Relaxed structures from a DFT study of interstitial N at the Σ3 (112)[1-10] symmetric tilt grain boundary in L12 Al3Sc

They can include metastable forms and reference structures, such as a clean host or a free molecule. Learned potentials proposed many of the starting structures, and made any amorphous part.

A periodic cell (Al180NSc60), relaxed in r2SCAN with the first 40 atoms held:
241
Lattice="11.5587 7.0782 0 -11.5587 7.0782 0 0 0 25.6101" pbc="T T T"
Sc 0 2.244 0.125
Sc 0 9.322 0.125
Al -7.167 4.613 0.354
Al -4.392 4.613 0.354
Al 4.392 4.613 0.354
Al 7.167 4.613 0.354
Al -1.486 4.699 0.416
Al 1.485 4.699 0.416
Al -1.486 11.777 0.416
Al 1.485 11.777 0.416
Sc -2.957 2.21 0.86
Sc 2.957 2.21 0.86
Al -5.78 9.195 0.866
Al 5.779 9.195 0.866
Sc -2.957 9.288 0.86
Sc 2.957 9.288 0.86
Al -10.169 7.025 1.826
Al -1.39 7.025 1.826
Al 1.39 7.025 1.826
Al 10.169 7.025 1.826
Al -7.186 6.944 1.862
Al -4.374 6.944 1.862
Al 4.373 6.943 1.862
Al 7.185 6.943 1.862
Al -5.78 4.835 23.697
Sc -2.883 4.805 23.654
Sc 2.883 4.805 23.654
Al 5.779 4.835 23.697
Sc -2.883 11.883 23.654
Sc 2.883 11.883 23.654
Al 0 4.733 23.753
Al 0 11.811 23.753
Al -9.997 7.127 24.718
Al -1.562 7.127 24.718
Al 1.562 7.127 24.718
Al 9.997 7.127 24.718
Al -7.208 7.172 24.718
Al -4.351 7.172 24.718
Al 4.351 7.172 24.718
Al 7.208 7.172 24.718
Al -2.9 4.572 2.743
Al 2.9 4.571 2.741
Al -2.899 11.649 2.736
Al 2.903 11.649 2.742
Sc -5.779 4.562 2.776
Sc 0 4.616 2.776
Sc 5.778 4.561 2.772
Sc 0.004 11.692 2.772
Al -1.422 2.221 3.404
Al 1.424 2.223 3.406
Al -1.419 9.296 3.402
Al 1.426 9.299 3.407
Al -7.223 9.278 3.465
Al -4.334 9.278 3.465
Al 4.338 9.277 3.466
Al 7.224 9.28 3.467
Sc -8.671 6.966 4.35
Al 0 6.98 4.348
Al 5.78 6.963 4.346
Sc 8.678 6.966 4.347
Al 0.005 14.063 4.342
Al -5.779 6.959 4.352
Sc -2.884 6.965 4.355
Sc 2.882 6.964 4.353
Al -7.223 4.61 5.226
Al -4.33 4.609 5.226
Al -1.445 4.622 5.222
Al 1.444 4.62 5.218
Al 4.329 4.606 5.215
Al 7.228 4.607 5.205
Al -1.437 11.696 5.2
Al 1.451 11.698 5.214
Al -2.879 2.253 5.979
Sc 0.004 2.26 5.971
Al 2.886 2.254 5.983
Sc -5.777 9.311 5.988
Al -2.879 9.326 5.974
Sc 0.001 9.334 5.968
Al 2.882 9.333 5.979
Sc 5.78 9.315 5.993
Al 4.322 6.954 6.843
Al 7.236 6.958 6.832
Al 10.133 6.974 6.843
Al -10.107 6.971 6.855
Al -7.226 6.954 6.855
Al -4.325 6.952 6.858
Al -1.442 6.966 6.866
Al 1.435 6.963 6.863
Al 0 4.62 7.743
Al 5.789 4.587 7.707
Sc -2.869 11.688 7.69
Al 0.011 11.698 7.728
Al -5.778 4.588 7.752
Sc -2.894 4.607 7.768
Sc 2.898 4.611 7.764
Sc 2.898 11.689 7.756
Al -1.429 2.243 8.469
Al 1.439 2.249 8.473
Al -7.218 9.298 8.465
Al -4.322 9.308 8.462
Al -1.432 9.327 8.472
Al 1.429 9.324 8.468
Al 4.323 9.301 8.464
Al 7.23 9.29 8.465
Sc -5.773 6.946 9.339
Sc 5.761 6.941 9.294
Al 8.674 6.942 9.339
Al -8.645 6.961 9.373
Al -2.904 6.965 9.389
Sc -0.012 6.983 9.397
Al 2.882 6.965 9.374
Sc 0.016 14.066 9.377
Al 7.191 4.622 10.201
Al -1.494 11.79 10.328
Al 1.492 11.781 10.343
Al -1.498 4.691 10.378
Al 1.494 4.703 10.374
Al -4.36 4.648 10.491
Al -7.199 4.662 10.474
Al 4.374 4.674 10.489
Sc -2.882 2.251 10.846
Sc 2.893 2.281 10.841
Sc 2.861 9.368 10.845
Al 0.003 2.344 10.944
Al -5.766 9.34 10.899
Al 5.76 9.3 10.881
Sc -2.883 9.384 10.861
Al -0.008 9.436 10.937
Al 7.181 7.027 11.733
Al -9.988 7.034 11.903
Al -7.189 6.989 11.915
Al -4.352 6.981 11.917
Al -1.568 7.027 11.914
Al 1.519 7.047 11.909
Al 4.26 7.015 11.885
Al 10.065 7.053 11.884
Sc -0.004 4.83 12.927
Sc 0.009 11.911 12.887
Al 7.172 9.6 13.147
Al -1.498 2.372 13.226
Al 1.493 2.379 13.215
Al -1.46 9.434 13.228
Al -4.364 9.468 13.192
Al 1.482 9.463 13.229
Al 4.391 9.528 13.156
Al -7.169 9.566 13.153
N 7.024 6.086 13.315
Sc -2.946 4.876 13.682
Sc 2.932 4.882 13.676
Al -5.768 4.966 13.676
Sc -2.943 11.912 13.698
Sc 2.967 11.947 13.664
Al 5.686 4.881 13.781
Al -10.164 7.13 14.621
Al -1.395 7.132 14.645
Al 1.378 7.141 14.645
Al 10.205 7.13 14.651
Al -7.176 7.223 14.663
Al -4.365 7.201 14.688
Al 4.297 7.237 14.683
Al 7.204 7.276 14.745
Al -2.892 2.499 15.547
Sc 0.011 2.471 15.581
Al 2.908 2.518 15.554
Sc -0.004 9.55 15.598
Sc -5.766 9.604 15.596
Al -2.883 9.551 15.58
Al 2.892 9.586 15.563
Sc 5.77 9.596 15.582
Al -1.419 4.855 16.227
Al 1.427 4.863 16.235
Al 1.426 11.943 16.217
Al -7.221 4.88 16.277
Al -4.328 4.868 16.287
Al 4.337 4.889 16.311
Al -1.416 11.93 16.258
Al 7.248 4.833 16.392
Al 0.008 0.102 17.164
Sc -8.671 7.194 17.161
Al -5.774 7.198 17.167
Sc -2.882 7.179 17.188
Al -0.003 7.177 17.17
Sc 2.874 7.195 17.19
Al 5.773 7.177 17.161
Sc 8.684 7.181 17.184
Al -1.444 2.458 18.027
Al 1.448 2.462 18.034
Al -7.228 9.55 18.043
Al -1.442 9.533 18.047
Al 1.442 9.538 18.04
Al 4.332 9.543 18.04
Al 7.223 9.536 18.032
Al -4.331 9.544 18.056
Sc -5.777 4.839 18.805
Al -2.881 4.818 18.801
Sc -0.003 4.822 18.79
Al 2.874 4.827 18.811
Al -2.878 11.899 18.826
Sc 0.008 11.902 18.794
Al 2.885 11.909 18.796
Sc 5.768 4.838 18.851
Al -10.115 7.194 19.679
Al -7.232 7.204 19.671
Al -4.327 7.201 19.679
Al -1.439 7.191 19.689
Al 1.435 7.193 19.688
Al 4.321 7.208 19.682
Al 7.228 7.204 19.675
Al 10.123 7.193 19.684
Sc -2.896 2.469 20.573
Al 0 2.461 20.559
Sc 2.893 2.473 20.577
Sc -2.893 9.548 20.581
Al 0.001 9.541 20.565
Al -5.78 9.564 20.576
Sc 2.892 9.553 20.578
Al 5.777 9.567 20.564
Al -1.433 4.832 21.289
Al 1.429 4.836 21.29
Al -7.228 4.862 21.28
Al -4.329 4.858 21.279
Al 4.327 4.858 21.293
Al 7.23 4.857 21.291
Al -1.427 11.911 21.294
Al 1.435 11.917 21.288
Sc -5.779 7.206 22.148
Sc 5.78 7.208 22.145
Sc 0.001 0.1 22.215
Al -8.655 7.205 22.195
Al -2.903 7.204 22.196
Sc -0.001 7.177 22.219
Al 2.903 7.206 22.197
Al 8.655 7.206 22.195
Al -1.495 2.384 23.182
Al 1.493 2.384 23.183
Al -1.496 9.463 23.187
Al 1.495 9.463 23.186
Al -7.202 9.495 23.297
Al -4.361 9.496 23.293
Al 4.359 9.495 23.301
Al 7.198 9.497 23.294

A periodic cell (Al180NSc60), relaxed in r2SCAN with the first 40 atoms held:
241
Lattice="11.5587 7.0782 0 -11.5587 7.0782 0 0 0 25.6101" pbc="T T T"
Sc 0 2.244 0.125
Sc 0 9.322 0.125
Al -7.167 4.613 0.354
Al -4.392 4.613 0.354
Al 4.392 4.613 0.354
Al 7.167 4.613 0.354
Al -1.486 4.699 0.416
Al 1.485 4.699 0.416
Al -1.486 11.777 0.416
Al 1.485 11.777 0.416
Sc -2.957 2.21 0.86
Sc 2.957 2.21 0.86
Al -5.78 9.195 0.866
Al 5.779 9.195 0.866
Sc -2.957 9.288 0.86
Sc 2.957 9.288 0.86
Al -10.169 7.025 1.826
Al -1.39 7.025 1.826
Al 1.39 7.025 1.826
Al 10.169 7.025 1.826
Al -7.186 6.944 1.862
Al -4.374 6.944 1.862
Al 4.373 6.943 1.862
Al 7.185 6.943 1.862
Al -5.78 4.835 23.697
Sc -2.883 4.805 23.654
Sc 2.883 4.805 23.654
Al 5.779 4.835 23.697
Sc -2.883 11.883 23.654
Sc 2.883 11.883 23.654
Al 0 4.733 23.753
Al 0 11.811 23.753
Al -9.997 7.127 24.718
Al -1.562 7.127 24.718
Al 1.562 7.127 24.718
Al 9.997 7.127 24.718
Al -7.208 7.172 24.718
Al -4.351 7.172 24.718
Al 4.351 7.172 24.718
Al 7.208 7.172 24.718
Al -2.9 4.568 2.745
Al 2.902 4.568 2.744
Al -2.9 11.648 2.744
Al 2.903 11.648 2.743
Sc -5.778 4.561 2.775
Sc 0 4.614 2.78
Sc 5.78 4.56 2.775
Sc 0.001 11.694 2.779
Al -1.422 2.218 3.409
Al 1.423 2.219 3.411
Al -1.423 9.297 3.406
Al 1.425 9.298 3.407
Al -7.224 9.277 3.472
Al -4.338 9.279 3.472
Al 4.339 9.277 3.471
Al 7.225 9.279 3.474
Al 0.001 6.985 4.346
Sc -8.672 6.961 4.355
Al -5.778 6.957 4.356
Sc -2.886 6.963 4.352
Sc 2.888 6.962 4.351
Al 5.78 6.957 4.356
Sc 8.675 6.962 4.356
Al 0.001 14.059 4.352
Al -7.219 4.609 5.228
Al -4.33 4.607 5.226
Al -1.447 4.621 5.222
Al 1.451 4.621 5.222
Al 4.334 4.608 5.228
Al 7.223 4.608 5.225
Al -1.443 11.698 5.22
Al 1.448 11.698 5.218
Al -2.879 2.249 5.988
Sc 0.002 2.259 5.981
Al 2.883 2.25 5.988
Sc -5.781 9.311 6.001
Al -2.884 9.329 5.979
Sc 0.001 9.336 5.971
Al 2.887 9.331 5.98
Sc 5.784 9.311 6.002
Al -1.445 6.971 6.844
Al 1.449 6.969 6.844
Al -7.229 6.948 6.859
Al -4.327 6.947 6.858
Al 4.329 6.946 6.859
Al 7.235 6.948 6.86
Al -10.114 6.961 6.866
Al 10.117 6.963 6.867
Al -5.772 4.587 7.748
Al 5.776 4.586 7.749
Al 0.002 11.694 7.744
Sc -2.876 4.609 7.779
Al 0.002 4.613 7.756
Sc 2.88 4.608 7.779
Sc -2.897 11.687 7.76
Sc 2.902 11.686 7.759
Al -1.429 2.218 8.465
Al 1.433 2.219 8.467
Al -7.236 9.297 8.474
Al -4.329 9.294 8.474
Al -1.442 9.333 8.454
Al 1.447 9.334 8.454
Al 4.332 9.292 8.472
Al 7.24 9.298 8.476
Sc -5.778 6.939 9.341
Sc 5.783 6.938 9.342
Al -2.919 6.941 9.385
Al 2.924 6.938 9.386
Al -8.654 6.952 9.381
Sc 0.002 7.022 9.355
Al 8.659 6.952 9.384
Sc 0.002 14.046 9.4
Al -1.45 4.698 10.402
Al 1.458 4.697 10.407
Al -1.505 11.777 10.384
Al 1.512 11.776 10.384
Al -7.205 4.648 10.494
Al 7.212 4.647 10.498
Al -4.355 4.663 10.49
Al 4.362 4.66 10.489
Sc -2.868 2.28 10.844
Sc 2.874 2.277 10.846
Sc -2.862 9.321 10.843
Sc 2.868 9.322 10.845
Al 0.002 2.311 10.937
Al -5.779 9.314 10.89
Al 5.782 9.313 10.891
Al 0.003 9.494 10.912
N 0.001 5.919 11.265
Al -9.999 7.029 11.916
Al -7.22 6.985 11.912
Al -4.378 6.955 11.912
Al -1.614 6.985 11.946
Al 1.616 6.986 11.947
Al 4.381 6.954 11.914
Al 7.225 6.984 11.912
Al 10.004 7.028 11.914
Sc 0.003 11.914 12.936
Sc 0.001 4.838 13.096
Al -1.486 2.374 13.221
Al 1.489 2.374 13.222
Al -1.45 9.425 13.213
Al 1.456 9.425 13.214
Al -7.161 9.531 13.152
Al -4.374 9.518 13.152
Al 4.377 9.516 13.153
Al 7.165 9.533 13.151
Sc -2.982 4.86 13.691
Sc 2.983 4.859 13.69
Al 5.797 4.95 13.672
Al -5.794 4.951 13.671
Sc -2.946 11.932 13.657
Sc 2.949 11.93 13.658
Al -10.168 7.124 14.632
Al 10.172 7.125 14.631
Al -1.397 7.128 14.663
Al 1.4 7.124 14.663
Al -7.188 7.207 14.662
Al -4.375 7.208 14.67
Al 4.378 7.206 14.67
Al 7.193 7.206 14.66
Al -2.894 9.579 15.545
Al 2.896 9.578 15.547
Al -2.903 2.504 15.55
Sc 0.001 2.463 15.585
Al 2.904 2.503 15.553
Sc 0.001 9.538 15.598
Sc -5.774 9.592 15.576
Sc 5.777 9.591 15.576
Al -1.425 4.852 16.24
Al 1.427 4.852 16.239
Al -1.421 11.934 16.214
Al 1.425 11.934 16.213
Al -7.227 4.873 16.276
Al -4.342 4.874 16.286
Al 4.343 4.872 16.288
Al 7.229 4.875 16.274
Al 0 0.096 17.157
Sc -8.675 7.19 17.164
Al -5.78 7.196 17.161
Sc -2.886 7.19 17.171
Al 0.001 7.173 17.171
Sc 2.887 7.188 17.172
Al 5.782 7.196 17.162
Sc 8.676 7.191 17.163
Al -1.446 2.459 18.031
Al 1.447 2.458 18.032
Al -7.223 9.546 18.034
Al -4.333 9.547 18.033
Al -1.445 9.536 18.035
Al 1.445 9.534 18.035
Al 4.333 9.546 18.032
Al 7.221 9.545 18.035
Sc -5.781 4.843 18.807
Al -2.883 4.823 18.799
Sc 0.001 4.821 18.797
Al 2.884 4.824 18.798
Sc 5.781 4.843 18.808
Al -2.881 11.904 18.794
Sc 0.001 11.901 18.782
Al 2.882 11.905 18.793
Al -10.118 7.19 19.676
Al -7.231 7.205 19.666
Al -4.329 7.205 19.669
Al -1.441 7.193 19.682
Al 1.441 7.191 19.682
Al 4.33 7.205 19.669
Al 7.232 7.205 19.665
Al 10.119 7.192 19.675
Sc -2.894 2.47 20.572
Al 0 2.461 20.558
Sc 2.894 2.47 20.572
Al 0 9.541 20.557
Sc 2.893 9.55 20.572
Al -5.779 9.567 20.557
Sc -2.895 9.55 20.572
Al 5.778 9.567 20.557
Al -1.433 4.835 21.288
Al 1.432 4.835 21.288
Al -7.229 4.861 21.279
Al -4.33 4.861 21.278
Al 4.332 4.86 21.28
Al 7.231 4.861 21.277
Al -1.433 11.915 21.285
Al 1.432 11.916 21.285
Sc -5.779 7.21 22.143
Sc 5.781 7.21 22.143
Sc 0 0.099 22.212
Al -8.656 7.204 22.192
Al -2.903 7.205 22.191
Sc 0 7.177 22.215
Al 2.903 7.204 22.193
Al 8.656 7.204 22.191
Al -1.494 2.384 23.18
Al 1.493 2.384 23.181
Al -1.495 9.462 23.181
Al 1.494 9.462 23.182
Al -7.2 9.495 23.287
Al -4.36 9.496 23.288
Al 4.358 9.495 23.291
Al 7.199 9.496 23.288

A periodic cell (Al180NSc60), relaxed in r2SCAN with the first 40 atoms held:
241
Lattice="11.5587 7.0782 0 -11.5587 7.0782 0 0 0 25.6101" pbc="T T T"
Sc 0 2.244 0.125
Sc 0 9.322 0.125
Al -7.167 4.613 0.354
Al -4.392 4.613 0.354
Al 4.392 4.613 0.354
Al 7.167 4.613 0.354
Al -1.486 4.699 0.416
Al 1.485 4.699 0.416
Al -1.486 11.777 0.416
Al 1.485 11.777 0.416
Sc -2.957 2.21 0.86
Sc 2.957 2.21 0.86
Al -5.78 9.195 0.866
Al 5.779 9.195 0.866
Sc -2.957 9.288 0.86
Sc 2.957 9.288 0.86
Al -10.169 7.025 1.826
Al -1.39 7.025 1.826
Al 1.39 7.025 1.826
Al 10.169 7.025 1.826
Al -7.186 6.944 1.862
Al -4.374 6.944 1.862
Al 4.373 6.943 1.862
Al 7.185 6.943 1.862
Al -5.78 4.835 23.697
Sc -2.883 4.805 23.654
Sc 2.883 4.805 23.654
Al 5.779 4.835 23.697
Sc -2.883 11.883 23.654
Sc 2.883 11.883 23.654
Al 0 4.733 23.753
Al 0 11.811 23.753
Al -9.997 7.127 24.718
Al -1.562 7.127 24.718
Al 1.562 7.127 24.718
Al 9.997 7.127 24.718
Al -7.208 7.172 24.718
Al -4.351 7.172 24.718
Al 4.351 7.172 24.718
Al 7.208 7.172 24.718
Al -2.899 4.568 2.744
Al 2.902 4.57 2.744
Al -2.9 11.646 2.744
Al 2.902 11.647 2.743
Sc -5.779 4.56 2.776
Sc 0.001 4.614 2.778
Sc 5.78 4.56 2.777
Sc 0.001 11.691 2.777
Al -1.423 2.217 3.409
Al 1.423 2.219 3.409
Al -1.422 9.295 3.409
Al 1.424 9.297 3.411
Al -7.222 9.277 3.47
Al -4.335 9.278 3.471
Al 4.336 9.276 3.47
Al 7.224 9.277 3.472
Al 0.001 14.058 4.349
Sc -8.674 6.961 4.355
Al -5.778 6.959 4.353
Sc -2.882 6.963 4.357
Al 0.001 6.979 4.35
Sc 2.884 6.963 4.357
Al 5.779 6.959 4.354
Sc 8.675 6.963 4.356
Al -7.223 4.606 5.223
Al -4.33 4.606 5.225
Al -1.442 4.618 5.222
Al 1.445 4.618 5.221
Al 4.335 4.608 5.227
Al 7.228 4.607 5.225
Al -1.443 11.696 5.22
Al 1.445 11.694 5.217
Al -2.88 2.248 5.988
Sc 0 2.254 5.975
Al 2.883 2.252 5.984
Sc -5.777 9.311 5.998
Al -2.88 9.326 5.987
Sc 0 9.33 5.976
Al 2.883 9.328 5.985
Sc 5.781 9.311 6
Al -7.227 6.949 6.852
Al -4.324 6.949 6.857
Al 4.329 6.948 6.858
Al 7.232 6.949 6.858
Al -10.121 6.961 6.862
Al -1.437 6.961 6.869
Al 1.44 6.96 6.869
Al 10.12 6.963 6.864
Al -5.776 4.585 7.749
Al 0.001 4.612 7.747
Al 5.781 4.587 7.749
Al -0.001 11.688 7.742
Sc 2.894 11.682 7.747
Sc -2.891 4.603 7.76
Sc 2.894 4.604 7.76
Sc -2.893 11.682 7.756
Al -1.43 2.24 8.481
Al 1.433 2.239 8.472
Al -7.227 9.294 8.464
Al -4.327 9.293 8.475
Al -1.435 9.315 8.481
Al 1.432 9.319 8.48
Al 4.331 9.296 8.473
Al 7.233 9.293 8.476
Sc -5.776 6.945 9.326
Sc 5.78 6.944 9.333
Al -8.654 6.946 9.37
Al -2.901 6.946 9.385
Al 2.903 6.949 9.384
Al 8.656 6.949 9.381
Sc 0 6.973 9.404
Sc 0 14.051 9.397
Al 1.49 11.759 10.346
Al -7.196 4.651 10.441
Al -1.49 4.684 10.375
Al 1.496 4.686 10.37
Al -1.496 11.76 10.352
Al -4.356 4.65 10.475
Al 4.362 4.654 10.472
Al 7.201 4.654 10.471
Sc 2.887 2.266 10.837
Sc -2.878 2.263 10.856
Al -5.783 9.317 10.894
Sc -2.886 9.342 10.859
Al 5.782 9.317 10.892
Al -0.004 9.413 10.945
Sc 2.883 9.351 10.854
Al 0.008 2.334 10.952
Al -10.01 7.014 11.883
Al -7.196 6.973 11.879
Al -4.348 6.969 11.913
Al -1.556 7.012 11.919
Al 1.563 7.017 11.911
Al 4.353 6.972 11.911
Al 7.202 6.969 11.916
Al 9.996 7.015 11.908
Sc 0.014 4.81 12.932
Sc -0.02 11.887 12.899
Al -1.463 2.346 13.227
Al 1.521 2.344 13.232
Al -1.484 9.434 13.228
Al 1.473 9.434 13.216
Al -7.188 9.509 13.169
Al -4.409 9.498 13.174
Al 4.399 9.486 13.16
Al 7.171 9.531 13.165
Sc 2.974 11.918 13.53
Al -5.739 4.95 13.643
Sc -2.935 4.842 13.665
Sc 2.963 4.862 13.659
Al 5.774 4.942 13.669
Sc -2.975 11.915 13.662
Al -10.231 7.084 14.594
Al -1.375 7.118 14.633
Al 1.393 7.121 14.631
Al 10.15 7.096 14.634
Al -7.139 7.181 14.637
Al -4.348 7.181 14.681
Al 4.378 7.196 14.668
Al 7.182 7.202 14.665
N -8.655 6.07 15.325
Sc 0.015 2.439 15.59
Al -2.9 2.499 15.55
Al 2.903 2.558 15.574
Sc 0.012 9.544 15.585
Sc -5.794 9.567 15.593
Al -2.899 9.578 15.554
Al 2.903 9.56 15.551
Sc 5.771 9.601 15.582
Al -1.415 4.846 16.219
Al -7.246 4.889 16.236
Al 1.42 4.859 16.214
Al -1.422 11.939 16.203
Al 1.453 11.943 16.19
Al -4.328 4.883 16.267
Al 4.342 4.874 16.279
Al 7.217 4.869 16.276
Al -0.018 0.09 17.161
Sc -8.679 7.231 17.215
Al -5.757 7.193 17.173
Sc -2.876 7.189 17.164
Al 0.005 7.172 17.158
Sc 2.885 7.185 17.168
Al 5.782 7.194 17.161
Sc 8.676 7.187 17.158
Al -1.445 2.459 18.028
Al -4.331 9.547 18.038
Al -1.433 9.542 18.024
Al 1.451 9.52 18.036
Al 4.326 9.532 18.038
Al 7.217 9.552 18.028
Al 1.435 2.472 18.05
Al -7.218 9.561 18.056
Sc -5.794 4.849 18.788
Al -2.884 4.825 18.794
Sc -0.002 4.824 18.787
Al 2.883 4.828 18.799
Sc 5.783 4.844 18.811
Al -2.878 11.904 18.792
Sc 0.015 11.904 18.768
Al 2.881 11.902 18.789
Al -10.127 7.198 19.701
Al -7.225 7.212 19.692
Al -4.324 7.203 19.668
Al -1.434 7.191 19.677
Al 1.438 7.191 19.678
Al 4.331 7.205 19.667
Al 7.231 7.203 19.666
Al 10.117 7.189 19.677
Sc -2.898 2.471 20.567
Al -0.004 2.465 20.562
Sc 2.894 2.474 20.574
Sc -2.888 9.549 20.567
Al 0.002 9.54 20.553
Al -5.775 9.57 20.567
Sc 2.895 9.553 20.563
Al 5.78 9.568 20.556
Al -1.436 4.835 21.286
Al 1.431 4.837 21.288
Al -7.225 4.863 21.278
Al -4.331 4.86 21.276
Al 4.331 4.862 21.282
Al 7.235 4.862 21.277
Al -1.43 11.913 21.285
Al 1.429 11.916 21.285
Sc -5.774 7.209 22.148
Sc 5.783 7.208 22.143
Sc -0.002 0.099 22.217
Al -8.655 7.209 22.198
Al -2.901 7.204 22.19
Sc 0 7.176 22.214
Al 2.903 7.204 22.189
Al 8.656 7.203 22.189
Al -1.496 2.385 23.178
Al 1.494 2.385 23.184
Al -1.492 9.464 23.178
Al 1.494 9.462 23.18
Al -7.198 9.496 23.297
Al -4.356 9.497 23.291
Al 4.359 9.495 23.29
Al 7.196 9.496 23.284
